Relaxed structures from a DFT study of these cases:
- an O vacancy with added N near the interface of amorphous HfO2 on amorphous InGa3Zn2O8
- an O vacancy near the interface of amorphous HfO2 on amorphous InGa3Zn2O8

They can include metastable forms and reference structures, such as a clean host or a free molecule. Learned potentials proposed many of the starting structures, and made any amorphous part.

A periodic cell (Ga30Hf40In10NO159Zn20, charge -1), relaxed in r2SCAN:
260
Lattice="11 0 0 0 11 0 0 0 25.96" pbc="T T T"
O 6.258 8.402 0.022
Ga 0.859 4.853 0.187
O 0.639 1.351 0.397
Ga 1.799 9.376 0.562
O 4.269 -0.001 0.668
O 4.505 5.752 0.744
O 0.481 8.104 0.842
O 10.266 5.846 0.944
O 3.43 8.466 0.919
Zn 4.768 1.896 0.997
In 9.746 2.452 1.112
O 7.694 9.976 1.313
Zn 7.287 0.867 1.711
O 1.823 5.527 1.669
O 7.169 5.871 1.71
Zn 7.065 7.984 1.798
In 9.785 9.815 1.827
O 1.047 10.387 1.952
O 6.218 2.632 2.143
Zn 5.703 4.584 2.089
Ga 4.493 9.785 2.102
Ga 1.408 1.309 2.15
O 3.16 2.045 2.192
Ga 0.498 6.788 2.265
O 9.01 7.79 2.345
O 0.589 3.053 2.395
O 9.341 0.866 2.475
Ga 8.879 5.625 2.542
In 3.461 6.779 2.481
O 8.885 3.737 2.558
Zn 2.63 3.859 2.712
O 5.222 8.092 2.874
O 5.767 0.07 2.978
O 1.702 7.866 3.154
O 4.237 4.918 3.386
O 3.34 10.18 3.49
Zn 7.547 2.876 3.64
O 10.579 5.814 3.557
Zn 4.055 1.022 3.725
Ga 1.497 9.671 3.745
Ga 0.163 4.091 3.901
O 10.307 9.653 3.977
O 1.171 0.774 4.075
O 8.158 6.063 4.297
In 10.081 0.81 4.517
In 9.06 7.96 4.504
Ga 6.744 10.667 4.467
O 1.897 4.307 4.564
Ga 5.446 7.896 4.737
O 7.101 8.902 4.684
O 8.01 1.002 4.926
O 3.465 6.919 4.883
O 10.237 2.985 5.039
O 6.586 3.586 5.095
Ga 3.468 5.071 5.184
O 3.67 2.001 5.271
Ga 7.208 5.207 5.576
O 1.618 9.326 5.601
O 5.882 6.449 5.744
O 5.85 0.27 5.955
In 1.899 1.253 6.034
Ga 2.764 8.041 6.15
Zn 5.054 2.918 6.187
O 9.771 7.9 6.444
O 4.578 8.709 6.352
O 10.815 0.343 6.557
Zn 0.017 9.333 6.706
Ga 7.441 1.129 6.768
Ga 10.444 3.432 6.814
O 4.07 4.544 6.856
Ga 4.739 10.402 7.114
O 1.054 2.672 7.314
O 7.929 5.218 7.296
O 10.536 5.177 7.29
O 3.022 0.021 7.396
Zn 5.682 7.241 7.462
O 9.091 2.341 7.566
O 6.313 2.351 7.571
Ga 9.098 6.668 7.65
O 2.059 7.449 7.734
O 8.315 10.784 7.759
Ga 9.919 0.655 8.214
O 7.439 7.731 8.156
Zn 0.896 5.934 8.319
O 5.786 10.474 8.595
In 7.7 3.62 8.694
O 0.388 9.832 8.664
Ga 4.212 4.671 8.803
O 4.578 6.654 8.928
Ga 7.442 9.458 8.874
Ga 2.192 10.334 8.907
Zn 1.762 2.665 9.022
O 3.759 2.868 9.143
Zn 5.47 1.544 9.188
O 10.215 6.927 9.212
Ga 2.876 7.399 9.479
O 5.996 4.587 9.615
O 2.368 5.482 9.609
O 3.479 9.193 9.568
O 1.946 0.775 9.977
O 9.927 1.05 10.044
Ga 10.682 8.699 10.016
O 7.192 2.028 10.075
O 8.935 9.416 10.117
In 6.363 6.616 10.279
O 8.896 4.138 10.447
O 6.401 8.884 10.471
O 1.344 7.875 10.608
Ga 9.498 5.912 10.747
Ga 4.859 9.913 10.696
O 4.84 0.736 10.808
O 1.145 3.142 10.768
Ga 8.313 0.908 11.011
Zn 0.487 0.449 11.152
In 3.3 2.014 11.208
Ga 1.834 4.822 11.409
N 8.109 6.861 11.368
Zn 7.223 3.483 11.54
O 3.53 4.04 11.69
O 10.982 5.329 11.688
Ga 7.936 8.749 11.717
O 4.969 6.723 11.879
O 0.068 9.618 11.868
In 10.252 3.15 11.984
O 7.721 10.67 12.226
O 4.484 9.398 12.403
O 8.322 2.098 12.505
Ga 4.717 5.082 12.529
Ga 1.119 8.06 12.499
O 10.96 1.306 12.827
O 2.09 6.345 12.836
O 2.792 0.957 12.933
O 6.215 4.13 12.967
Zn 5.654 8.069 13.187
O 1.292 3.74 13.341
O 10.585 7.431 13.446
O 7.506 8.404 13.513
Zn 10.335 10.412 13.466
Zn 3.426 10.241 13.646
O 9.71 4.182 13.811
Hf 0.231 5.531 13.863
Hf 7.407 0.792 14.071
Hf 1.541 1.964 14.095
O 2.09 8.636 14.077
O 4.284 5.242 14.385
Zn 8.857 7.457 14.49
O 5.715 2.022 14.693
Hf 3.158 6.925 14.704
O 8.906 10.675 14.757
Hf 5.73 4.013 15.028
O 4.886 7.95 14.984
O 0.504 10.787 15.059
O 8.455 2.134 15.339
O 6.098 10.626 15.285
O 1.646 5.668 15.367
O 3.02 2.448 15.502
O 3.279 10.59 15.545
O 7.321 5.058 15.583
O 10.06 5.949 15.619
O 0.391 2.192 15.768
Hf 9.125 4.086 15.797
Hf 9.927 0.85 16.11
Hf 4.597 0.991 16.107
Hf 1.55 9.463 16.15
O 7.936 7.828 16.191
Hf 6.167 8.854 16.396
O 2.677 7.667 16.609
O 10.979 8.111 16.717
O 5.405 3.945 17.023
O 10.949 4.117 17.065
Hf 0.668 6.207 17.069
Hf 1.821 2.991 17.15
O 10.114 10.384 17.509
O 5.943 1.214 17.612
O 5.464 7.19 17.551
O 8.433 4.281 17.722
Hf 9.126 8.489 17.742
Hf 6.846 5.641 17.784
O 9.504 1.834 17.894
O 3.489 1.88 17.897
O 4.943 9.713 17.92
O 7.491 9.706 17.881
O 2.147 10.086 17.903
O 2.175 4.828 18.018
Hf 3.677 8.09 18.423
O 1.037 1.779 18.566
O 8.226 6.85 18.705
Hf 5.274 2.851 18.792
Hf 10.041 3.651 18.898
O 10.743 5.772 18.912
O 1.647 7.524 19
Hf 6.394 10.932 19.197
Hf 10.06 0.417 19.257
Hf 2.668 0.5 19.314
O 6.065 4.785 19.409
O 10.124 8.443 19.553
O 3.828 6.464 19.671
O 6.911 2.107 19.795
Hf 1.772 5.628 19.916
O 4.623 0.933 19.991
O 3.255 9.425 20.098
O 8.344 10.807 20.116
O 0.766 10.793 20.189
O 0.721 3.904 20.327
O 8.853 4.53 20.281
O 4.184 3.445 20.43
Hf 9.451 6.508 20.449
O 9.848 2.083 20.467
Hf 0.96 8.775 20.512
O 6.125 9.743 20.921
O 2.36 1.604 21.136
Hf 4.737 5.33 21.163
Hf 7.605 3.257 21.283
O 0.396 6.796 21.279
O 8.046 7.693 21.331
Hf 0.553 2.289 21.523
O 2.651 5.595 21.744
Hf 8.079 9.638 21.806
Hf 4.362 9.05 21.865
O 10.246 9.479 21.935
Hf 4.208 2.011 21.992
O 6.632 4.908 21.977
O 5.28 7.182 22.017
O 2.273 8.444 22.153
O 6.222 2.142 22.508
O 9.124 5.729 22.5
O 4.231 10.967 22.528
O 8.701 2.8 22.933
O 4.235 3.973 22.9
Hf 7.219 6.685 22.954
O 0.479 3.471 23.125
Hf 1.623 6.767 23.073
O 0.415 0.936 23.236
O 7.144 8.728 23.479
O 8.645 10.767 23.491
Hf 10.641 10.156 23.739
Hf 9.665 4.361 23.852
O 3.164 1.718 24.021
O 0.323 8.213 23.97
O 4.255 8.925 24.024
Hf 7.1 2.214 24.409
O 3.088 6.36 24.411
O 0.297 5.794 24.508
O 5.776 5.969 24.47
Hf 3.919 10.866 24.563
O 6.067 0.322 24.706
Hf 1.268 2.173 24.67
Hf 4.135 4.484 24.781
O 8.429 6.672 24.756
O 8.012 3.974 25.017
O 1.914 10.312 24.961
Hf 7.479 9.948 25.145
O 5.418 3.011 25.406
Hf 10.178 7.363 25.393
Hf 4.612 7.459 25.37
O 10.663 3.5 25.526
O 2.321 3.827 25.47
O 9.586 9.43 25.499
Zn 7.201 5.513 25.81
O 8.212 1.327 25.895

A periodic cell (Ga30Hf40In10NO159Zn20, net moment 1 μB), relaxed in r2SCAN:
260
Lattice="11 0 0 0 11 0 0 0 25.96" pbc="T T T"
O 6.258 8.395 0.018
Ga 0.855 4.841 0.193
O 0.627 1.335 0.394
Ga 1.794 9.364 0.561
O 4.503 5.738 0.743
O 4.261 10.987 0.669
O 0.469 8.101 0.856
O 3.425 8.453 0.917
Zn 4.764 1.884 0.994
O 10.264 5.836 0.951
In 9.737 2.437 1.105
O 7.694 9.961 1.318
Zn 7.282 0.851 1.71
O 1.819 5.516 1.675
O 7.166 5.856 1.712
Zn 7.063 7.969 1.788
In 9.784 9.799 1.824
O 1.05 10.377 1.956
Ga 1.404 1.296 2.143
O 6.215 2.619 2.144
Zn 5.697 4.569 2.082
Ga 4.486 9.771 2.098
O 3.156 2.029 2.191
Ga 0.498 6.779 2.273
O 9.003 7.774 2.346
O 0.588 3.039 2.392
O 9.339 0.852 2.472
Ga 8.88 5.615 2.536
In 3.459 6.762 2.469
O 8.894 3.726 2.563
Zn 2.619 3.843 2.708
O 5.218 8.076 2.865
O 5.763 0.055 2.973
O 1.706 7.854 3.159
O 4.23 4.896 3.384
O 3.345 10.162 3.501
Zn 7.544 2.867 3.629
O 10.578 5.806 3.564
Zn 4.053 1.01 3.717
Ga 1.502 9.66 3.742
Ga 0.15 4.076 3.892
O 10.298 9.636 3.984
O 1.167 0.76 4.079
O 8.162 6.045 4.3
In 10.077 0.792 4.507
In 9.048 7.948 4.498
Ga 6.739 10.65 4.458
O 1.883 4.278 4.573
Ga 5.437 7.879 4.72
O 7.089 8.886 4.698
O 8.008 0.981 4.924
O 3.462 6.896 4.882
O 10.23 2.966 5.036
O 6.597 3.555 5.107
Ga 3.457 5.046 5.173
O 3.671 1.99 5.268
Ga 7.203 5.188 5.564
O 1.605 9.31 5.601
O 5.881 6.434 5.73
O 5.844 0.26 5.948
In 1.892 1.263 6.022
Ga 2.749 8.021 6.132
Zn 5.053 2.905 6.179
O 4.563 8.693 6.344
O 9.73 7.902 6.459
O 10.805 0.335 6.563
Zn -0.001 9.325 6.69
Ga 7.43 1.121 6.751
Ga 10.431 3.408 6.805
O 4.064 4.529 6.852
Ga 4.723 10.393 7.09
O 1.048 2.671 7.318
O 7.922 5.195 7.29
O 10.523 5.156 7.292
O 3.013 0.019 7.387
Zn 5.648 7.235 7.426
O 6.301 2.331 7.578
O 9.077 2.328 7.571
Ga 9.101 6.626 7.628
O 2.04 7.421 7.719
O 8.294 10.771 7.754
Ga 9.902 0.641 8.206
O 7.397 7.67 8.22
Zn 0.931 5.875 8.264
O 5.758 10.438 8.587
In 7.683 3.603 8.688
O 0.386 9.804 8.66
Ga 4.2 4.652 8.787
Ga 7.418 9.446 8.839
O 4.545 6.652 8.9
Ga 2.184 10.326 8.89
Zn 1.76 2.643 9.024
Zn 5.452 1.524 9.18
O 3.759 2.854 9.151
O 10.193 6.898 9.212
Ga 2.844 7.385 9.463
O 5.997 4.606 9.603
O 2.366 5.456 9.602
O 3.451 9.175 9.579
O 1.938 0.759 9.971
O 9.914 1.02 10.04
Ga 10.691 8.689 10.016
O 7.174 2.026 10.087
O 8.929 9.393 10.088
In 6.304 6.643 10.209
O 8.89 4.125 10.455
O 6.398 8.877 10.47
O 1.324 7.832 10.609
Ga 9.597 5.834 10.691
Ga 4.838 9.898 10.69
O 4.832 0.717 10.802
O 1.158 3.122 10.779
Ga 8.312 0.914 11.015
Zn 0.483 0.426 11.144
N 8.202 6.954 11.133
In 3.29 1.993 11.216
Ga 1.86 4.798 11.415
Zn 7.205 3.447 11.545
O 3.551 4.019 11.701
O 0.007 5.296 11.701
Ga 7.938 8.841 11.678
O 5.038 6.696 11.875
O 0.052 9.59 11.861
In 10.271 3.125 12.027
O 7.712 10.667 12.236
O 4.508 9.378 12.406
O 8.33 2.087 12.51
Ga 4.734 5.067 12.538
Ga 1.126 8.033 12.501
O 10.962 1.273 12.82
O 2.112 6.317 12.835
O 2.791 0.923 12.932
O 6.258 4.154 12.976
Zn 5.67 8.06 13.2
O 1.282 3.696 13.356
O 10.596 7.39 13.428
O 7.578 8.154 13.355
Zn 10.351 10.402 13.474
Zn 3.444 10.216 13.652
O 9.702 4.191 13.815
Hf 0.259 5.502 13.885
Hf 7.405 0.814 14.098
Hf 1.543 1.912 14.118
O 2.096 8.618 14.067
O 4.303 5.242 14.386
Zn 8.926 7.441 14.546
O 5.714 2.029 14.702
Hf 3.172 6.923 14.718
O 8.908 10.669 14.747
Hf 5.751 4.022 15.046
O 4.907 7.948 14.982
O 0.526 10.803 15.055
O 8.448 2.133 15.347
O 6.113 10.614 15.272
O 1.664 5.66 15.383
O 3.009 2.423 15.508
O 3.293 10.572 15.546
O 7.338 5.067 15.601
O 10.075 5.944 15.627
O 0.366 2.204 15.766
Hf 9.14 4.081 15.82
Hf 9.926 0.846 16.118
Hf 4.59 0.991 16.116
O 7.949 7.894 16.155
Hf 1.554 9.462 16.164
Hf 6.158 8.863 16.433
O 2.689 7.673 16.611
O 10.985 8.109 16.71
O 5.405 3.939 17.027
O 10.954 4.122 17.075
Hf 0.682 6.21 17.093
Hf 1.815 2.992 17.159
O 10.121 10.381 17.507
O 5.937 1.204 17.613
O 5.472 7.181 17.555
O 8.434 4.268 17.73
Hf 9.128 8.494 17.748
Hf 6.844 5.624 17.808
O 9.503 1.83 17.893
O 3.486 1.877 17.899
O 4.935 9.707 17.936
O 7.487 9.702 17.904
O 2.137 10.096 17.904
O 2.18 4.824 18.026
Hf 3.677 8.077 18.442
O 1.032 1.782 18.566
O 8.231 6.846 18.686
Hf 5.267 2.84 18.804
Hf 10.046 3.645 18.913
O 10.744 5.766 18.918
O 1.646 7.512 18.994
Hf 6.396 10.936 19.222
Hf 10.059 0.414 19.263
Hf 2.664 0.501 19.325
O 6.066 4.767 19.423
O 10.126 8.44 19.552
O 3.829 6.456 19.682
O 6.907 2.094 19.797
Hf 1.772 5.619 19.931
O 4.619 0.929 19.996
O 3.244 9.418 20.1
O 8.348 10.806 20.127
O 0.764 10.789 20.191
O 0.719 3.899 20.333
O 8.848 4.528 20.281
O 4.178 3.439 20.437
O 9.848 2.08 20.467
Hf 9.453 6.504 20.456
Hf 0.96 8.771 20.521
O 6.124 9.742 20.932
O 2.354 1.603 21.139
Hf 4.733 5.321 21.184
Hf 7.601 3.251 21.288
O 0.398 6.79 21.279
O 8.04 7.685 21.324
Hf 0.548 2.284 21.537
O 2.65 5.587 21.755
Hf 8.084 9.629 21.814
Hf 4.358 9.043 21.872
O 10.252 9.465 21.94
Hf 4.201 2.007 22.004
O 6.63 4.9 21.986
O 5.28 7.177 22.023
O 2.271 8.436 22.157
O 6.218 2.135 22.508
O 9.127 5.726 22.496
O 4.221 10.961 22.528
O 8.698 2.8 22.934
O 4.234 3.968 22.907
Hf 7.221 6.677 22.957
O 0.474 3.47 23.132
Hf 1.619 6.76 23.084
O 0.414 0.93 23.238
O 7.158 8.715 23.485
O 8.649 10.761 23.492
Hf 10.646 10.147 23.746
Hf 9.656 4.361 23.861
O 3.16 1.712 24.024
O 0.324 8.203 23.98
O 4.255 8.919 24.023
Hf 7.095 2.203 24.41
O 3.086 6.352 24.416
O 0.296 5.786 24.516
O 5.777 5.961 24.472
Hf 3.913 10.858 24.564
O 6.06 0.312 24.704
Hf 1.262 2.168 24.674
Hf 4.13 4.475 24.791
O 8.437 6.638 24.755
O 8.011 3.952 25.032
O 1.906 10.3 24.96
Hf 7.48 9.946 25.149
O 5.415 3.001 25.41
Hf 10.175 7.353 25.4
Hf 4.613 7.452 25.366
O 10.659 3.491 25.529
O 2.318 3.816 25.48
O 9.584 9.418 25.501
Zn 7.194 5.495 25.812
O 8.204 1.303 25.893

A periodic cell (Ga30Hf40In10NO159Zn20, charge +1), relaxed in r2SCAN:
260
Lattice="11 0 0 0 11 0 0 0 25.96" pbc="T T T"
O 6.334 8.384 0.001
Ga 0.891 4.84 0.204
O 0.631 1.304 0.357
Ga 1.837 9.337 0.557
O 4.31 10.978 0.65
O 4.537 5.734 0.723
O 0.602 7.999 0.789
O 10.293 5.825 0.947
O 3.484 8.454 0.906
Zn 4.783 1.88 0.991
In 9.726 2.44 1.077
O 7.715 9.954 1.335
Zn 7.29 0.849 1.726
O 1.851 5.498 1.689
O 7.194 5.865 1.723
Zn 7.106 7.968 1.793
In 9.795 9.822 1.845
O 1.031 10.346 1.93
Ga 1.396 1.284 2.114
O 6.246 2.609 2.131
Zn 5.742 4.562 2.126
Ga 4.521 9.77 2.091
O 3.156 2.009 2.157
Ga 0.522 6.768 2.273
O 9.068 7.781 2.343
O 0.588 3.023 2.355
O 9.341 0.873 2.472
Ga 8.907 5.617 2.548
In 3.479 6.766 2.454
O 8.919 3.729 2.554
Zn 2.634 3.822 2.68
O 5.25 8.075 2.851
O 5.777 0.054 2.983
O 1.713 7.865 3.153
O 4.233 4.892 3.355
O 3.346 10.163 3.464
Zn 7.591 2.849 3.631
O 10.603 5.795 3.562
Zn 4.049 1.002 3.693
Ga 1.508 9.672 3.732
Ga 0.15 4.054 3.858
O 10.294 9.661 4.005
O 1.168 0.764 4.054
O 8.194 6.06 4.311
In 10.081 0.807 4.517
O 1.884 4.234 4.543
In 9.069 7.959 4.51
Ga 6.759 10.673 4.475
Ga 5.471 7.893 4.7
O 7.115 8.907 4.693
O 3.465 6.89 4.847
O 8.013 1.025 4.928
O 10.214 2.979 5.023
O 6.572 3.615 5.018
Ga 3.435 5.047 5.124
O 3.677 1.994 5.232
Ga 7.224 5.196 5.574
O 1.603 9.327 5.586
O 5.909 6.457 5.719
O 5.869 0.273 5.965
In 1.886 1.33 5.999
Zn 5.061 2.943 6.098
Ga 2.743 8.025 6.079
O 4.551 8.711 6.287
O 9.723 7.925 6.487
O 10.825 0.377 6.579
Zn 10.995 9.361 6.673
Ga 7.449 1.18 6.772
Ga 10.388 3.44 6.791
O 4.04 4.555 6.797
Ga 4.707 10.403 7.049
O 1.037 2.75 7.282
O 7.952 5.149 7.294
O 10.527 5.195 7.268
O 3.016 0.067 7.363
Zn 5.631 7.265 7.394
O 6.277 2.403 7.502
O 9.072 2.345 7.582
Ga 9.111 6.601 7.621
O 2.023 7.443 7.675
O 8.318 10.763 7.714
Ga 9.892 0.677 8.23
Zn 0.964 5.868 8.196
O 7.4 7.614 8.22
O 5.741 10.319 8.554
Ga 4.188 4.697 8.694
Ga 7.439 9.419 8.724
O 0.38 9.832 8.652
In 7.659 3.616 8.806
O 4.528 6.723 8.862
Ga 2.168 10.398 8.858
Zn 1.698 2.708 9.002
Zn 5.428 1.59 9.076
O 3.707 2.917 9.103
O 10.128 6.917 9.267
Ga 2.842 7.434 9.401
O 5.929 4.643 9.485
O 2.374 5.494 9.547
O 3.401 9.227 9.574
O 7.221 1.837 9.792
O 1.902 0.833 9.934
Ga 10.729 8.696 9.989
O 8.924 9.278 10.048
O 9.919 1.024 10.087
In 6.308 6.604 10.158
O 6.422 8.811 10.409
O 8.899 4.194 10.504
Ga 4.881 9.925 10.539
O 1.344 7.836 10.58
O 4.809 0.734 10.652
Ga 9.551 5.923 10.747
O 1.131 3.217 10.763
Ga 8.264 1.144 11.016
In 3.324 2.054 11.1
Zn 0.505 0.462 11.164
Ga 1.862 4.918 11.33
Ga 7.877 9.117 11.552
O 0.02 5.393 11.699
N 7.92 6.407 11.651
O 3.456 4.02 11.774
O 4.979 6.579 11.808
O 0.051 9.612 11.804
In 10.369 3.108 12.027
O 7.678 10.791 12.214
O 4.704 9.471 12.332
O 8.373 2.199 12.535
Zn 7.803 4.459 12.477
Ga 4.787 4.947 12.532
Ga 1.181 8.1 12.457
O 7.757 7.583 12.589
O 2.086 6.35 12.798
O 2.915 1.044 12.852
O 0.109 1.272 12.914
Zn 5.641 7.945 13.006
O 6.133 3.909 13.19
O 10.676 7.501 13.45
Zn 10.33 10.468 13.407
O 1.087 3.707 13.458
Zn 3.523 10.3 13.502
O 9.443 4.394 13.653
Hf 0.207 5.537 13.838
O 2.239 8.7 13.941
Hf 7.422 0.998 14.063
Hf 1.805 2.014 14.162
O 4.216 5.262 14.323
Hf 3.163 6.928 14.621
O 8.823 10.754 14.658
O 5.021 7.861 14.822
O 5.726 1.894 14.944
Zn 9.675 7.858 15.013
O 0.223 10.384 15.124
Hf 5.298 3.837 15.224
O 6.166 10.479 15.192
O 8.586 2.193 15.312
O 1.626 5.754 15.301
O 3.033 10.919 15.329
O 3.163 2.898 15.463
O 10.07 5.893 15.627
O 7.051 4.938 15.671
Hf 8.91 4.184 15.758
O 0.72 1.804 15.854
O 8.105 8.074 16.029
Hf 9.961 0.79 16.085
Hf 1.659 9.483 16.102
Hf 4.758 0.558 16.277
Hf 6.191 8.725 16.303
O 2.727 7.695 16.529
O 10.945 8.068 16.695
O 0 4.002 16.951
Hf 0.674 6.144 17.061
Hf 1.9 2.96 17.183
O 5.289 3.959 17.225
O 4.691 9.717 17.345
O 5.501 7.157 17.538
O 9.9 10.375 17.547
O 6.047 1.117 17.726
O 8.443 4.267 17.7
O 3.528 1.754 17.855
O 9.595 1.829 17.858
Hf 6.769 5.516 17.867
Hf 9.021 8.502 17.869
O 2.075 10.152 17.863
O 2.183 4.829 17.982
O 7.272 9.532 18.06
Hf 3.689 8.031 18.387
O 1.075 1.784 18.663
O 8.192 6.789 18.666
Hf 10.108 3.619 18.849
Hf 5.282 2.752 18.887
O 10.755 5.724 18.862
O 1.693 7.507 18.968
Hf 10.198 0.457 19.241
Hf 2.709 0.471 19.346
Hf 6.583 0.002 19.395
O 6.139 4.662 19.54
O 3.874 6.39 19.631
O 10.135 8.367 19.568
O 6.999 2.064 19.853
Hf 1.82 5.613 19.913
O 4.689 0.912 20.018
O 3.491 9.4 19.967
O 8.884 4.477 20.219
O 0.849 10.708 20.178
O 8.503 10.78 20.151
O 0.763 3.911 20.305
Hf 9.473 6.431 20.441
O 9.904 2.078 20.468
O 4.162 3.411 20.453
Hf 0.929 8.715 20.53
O 6.248 9.785 21.035
O 2.386 1.576 21.146
Hf 4.761 5.296 21.21
Hf 7.652 3.281 21.319
O 0.426 6.736 21.26
O 8.104 7.657 21.32
Hf 0.595 2.323 21.539
O 2.692 5.581 21.737
Hf 4.428 9.03 21.85
Hf 8.214 9.593 21.862
O 6.651 4.885 22.041
O 5.341 7.171 21.994
O 10.354 9.433 21.961
Hf 4.216 2 22.052
O 2.339 8.408 22.064
O 9.156 5.653 22.43
O 6.237 2.133 22.506
O 4.222 10.941 22.513
O 4.256 3.972 22.921
O 8.709 2.819 22.975
Hf 7.286 6.652 22.954
O 0.492 3.488 23.136
Hf 1.675 6.744 23.082
O 0.473 0.934 23.224
O 7.317 8.668 23.529
O 8.757 10.743 23.513
Hf 10.752 10.146 23.781
Hf 9.657 4.394 23.921
O 3.194 1.697 24.028
O 0.386 8.183 23.964
O 4.318 8.899 23.997
Hf 7.114 2.181 24.413
O 3.147 6.357 24.393
O 0.355 5.776 24.51
O 5.843 5.959 24.475
Hf 3.948 10.833 24.554
O 6.094 0.279 24.656
Hf 1.287 2.183 24.668
O 8.558 6.448 24.707
Hf 4.169 4.479 24.818
O 1.933 10.261 24.942
O 8.065 3.87 25.141
Hf 7.547 9.969 25.171
O 5.439 2.982 25.399
Hf 10.233 7.342 25.396
Hf 4.683 7.45 25.365
O 10.705 3.487 25.532
O 2.359 3.815 25.486
O 9.657 9.391 25.532
Zn 7.228 5.45 25.832
O 8.215 1.219 25.874
